Relaxed surfaces of TaIrB2 (P-6m2)

Miller indices refer to the conventional cell with roughly a = 3.0 Å, c = 5.9 Å. A slab's termination, or an adsorbate's site, needn't be the most stable one. Unless it was free, the lattice is the bulk crystal's, which may come from another functional.

A (11-22) slab (16 B, 8 Ir and 8 Ta atoms), relaxed in PBEsol:
32
Lattice="5.1388 0 0 0 6.6854 0 0 0 25.6794" pbc="T T F"
Ta 0.057 5.353 8.385
Ir 2.676 1.996 8.482
B 4.378 3.195 8.553
B 0.938 3.296 8.581
B 1.799 0.113 8.91
Ir 0.112 1.333 9.549
Ta 2.605 4.681 9.46
B 1.759 2.563 10.203
B 4.295 6.187 10.234
Ta 0.05 4.037 10.845
Ir 2.595 0.646 10.909
B 4.31 1.897 11.419
B 1.748 5.487 11.59
Ir 0.029 0.049 12.176
Ta 2.619 3.391 12.203
B 1.747 1.249 12.791
B 4.316 4.88 12.888
Ta 0.05 2.738 13.476
Ir 2.598 6.08 13.503
B 4.318 0.642 14.089
B 1.74 4.232 14.26
Ta 2.62 2.092 14.835
Ir 0.025 5.483 14.77
B 1.725 6.627 15.446
B 4.328 3.567 15.476
Ir 2.681 4.796 16.13
Ta 0.036 1.448 16.219
B 4.369 6.016 16.77
B 3.507 2.833 17.099
B 1.809 2.934 17.127
Ir 0.106 4.133 17.198
Ta 2.626 0.776 17.295

A (10-10) slab (12 B, 6 Ir and 6 Ta atoms), relaxed in PBEsol with the first 8 atoms held:
24
Lattice="2.9669 0 0 0 5.991 0 0 0 28.6036" pbc="T T F"
Ta 0 0 12.589
Ir 0 2.996 12.589
B 1.483 1.661 13.445
B 1.483 4.33 13.445
Ta 1.483 0 15.158
Ir 1.483 2.996 15.158
B 0 1.661 16.015
B 0 4.33 16.015
Ta 0 0 7.536
Ir 0 2.996 7.573
B 1.483 1.657 8.288
B 1.483 4.334 8.288
Ta 1.483 0 10.016
Ir 1.483 2.996 10.053
B 0 1.656 10.886
B 0 4.335 10.886
Ta 0 0 17.749
Ir 0 2.996 17.729
B 1.483 1.626 18.568
B 1.483 4.365 18.568
Ir 1.483 2.996 20.215
Ta 1.483 0 20.406
B 0 1.662 20.886
B 0 4.329 20.886

A (10-11) slab (28 B, 14 Ir and 14 Ta atoms), relaxed in PBEsol with the first 28 atoms held:
56
Lattice="5.9338 0 0 1.4835 6.5188 0 0 0 31.4298" pbc="T T F"
Ir 2.967 0.728 11.912
Ir 5.934 0.728 11.912
B 2.967 5.682 12.173
B 5.934 5.682 12.173
Ta 2.967 3.481 13.093
Ta 5.934 3.481 13.093
B 1.483 1.617 13.225
B 4.45 1.617 13.225
Ir 2.967 6.234 14.273
Ir 5.934 6.234 14.273
B 1.483 4.669 14.534
B 4.45 4.669 14.534
Ta 1.483 2.468 15.454
Ta 4.45 2.468 15.454
B 2.967 0.604 15.587
B 5.934 0.604 15.587
Ir 1.483 5.221 16.635
Ir 4.45 5.221 16.635
B 2.967 3.656 16.896
B 5.934 3.656 16.896
Ta 2.967 1.455 17.815
Ta 5.934 1.455 17.815
B 2.967 6.11 17.948
B 5.934 6.11 17.948
Ir 2.967 4.208 18.996
Ir 5.934 4.208 18.996
B 1.483 2.644 19.257
B 4.45 2.644 19.257
B 1.099 3.643 8.299
Ta 3.295 3.607 8.399
Ta 5.689 5.509 8.499
B 5.622 3.38 9.124
B 3.15 5.751 9.133
Ir 1.393 1.852 9.527
Ir 4.445 1.626 9.633
B 0.1 0.095 9.682
B 2.875 0.204 9.854
Ta 1.498 4.54 10.587
B 2.929 2.654 10.817
Ta 4.433 4.537 10.798
B 5.916 2.674 10.892
Ta 4.45 0.435 20.183
Ta 1.487 0.451 20.192
B 1.486 5.094 20.335
B 4.449 5.129 20.315
Ir 4.461 3.239 21.305
Ir 1.479 3.195 21.35
B 3.003 1.615 21.601
B 5.899 1.615 21.611
Ta 1.528 5.908 22.545
Ta 4.402 5.882 22.568
B 2.965 4.049 22.661
B 5.946 4.078 22.718
Ir 3.105 2.112 23.534
Ir 5.8 2.124 23.542
B 1.485 0.865 23.736

A (11-21) slab (32 B, 16 Ir and 16 Ta atoms), relaxed in PBEsol:
64
Lattice="5.1388 0 0 0 12.3439 0 0 0 26.4197" pbc="T T F"
Ir 0.182 2.894 7.755
B 1.761 4.087 7.969
Ta 0.134 5.653 8.218
Ta 2.603 12.072 8.343
B 4.349 1.173 8.583
B 1.495 7.261 8.91
B 1.761 10.035 8.927
Ir 2.699 2.523 8.954
B 3.464 10.117 9.012
Ir 0.094 8.76 9.071
B 4.365 3.819 9.25
Ta 0.012 11.599 9.535
Ta 2.635 5.448 9.566
B 4.393 7.019 9.949
B 1.72 0.894 10.001
Ir 2.657 8.332 10.327
Ir 0.011 2.146 10.417
B 1.747 3.478 10.648
B 4.296 9.743 10.68
Ta 0.048 5.091 11.071
Ta 2.57 11.262 11.06
B 1.716 6.717 11.419
B 4.276 0.493 11.477
Ir 2.566 1.829 11.792
Ir 5.116 8.001 11.785
B 4.271 3.151 12.111
B 1.702 9.303 12.057
Ta 2.553 4.743 12.484
Ta 5.131 10.917 12.488
B 1.698 0.181 12.881
B 4.267 6.343 12.886
Ir 5.112 1.475 13.22
Ir 2.543 7.66 13.2
B 1.697 2.792 13.534
B 4.267 8.954 13.539
Ta 5.122 4.392 13.936
Ta 2.562 10.561 13.931
B 1.702 5.984 14.309
B 4.272 12.176 14.363
Ir 2.547 1.134 14.635
Ir 5.135 7.306 14.628
B 1.706 8.642 14.943
B 4.286 2.418 15.001
Ta 2.617 4.044 15.349
Ta 0.001 10.217 15.36
B 1.727 11.736 15.74
B 4.317 5.657 15.772
Ir 2.58 6.989 16.003
Ir 0.087 0.803 16.093
B 4.29 8.241 16.418
B 1.823 2.116 16.471
Ta 0.066 3.687 16.854
Ta 2.582 9.88 16.885
B 1.795 5.316 17.17
Ir 2.664 0.375 17.348
B 0.895 11.362 17.408
B 4.064 1.874 17.51
Ir 0.129 6.612 17.466
B 4.33 11.444 17.492
B 1.78 7.962 17.837
Ta 0.034 9.407 18.077
Ta 2.703 3.482 18.201
B 4.331 5.047 18.451
Ir 2.752 6.241 18.664
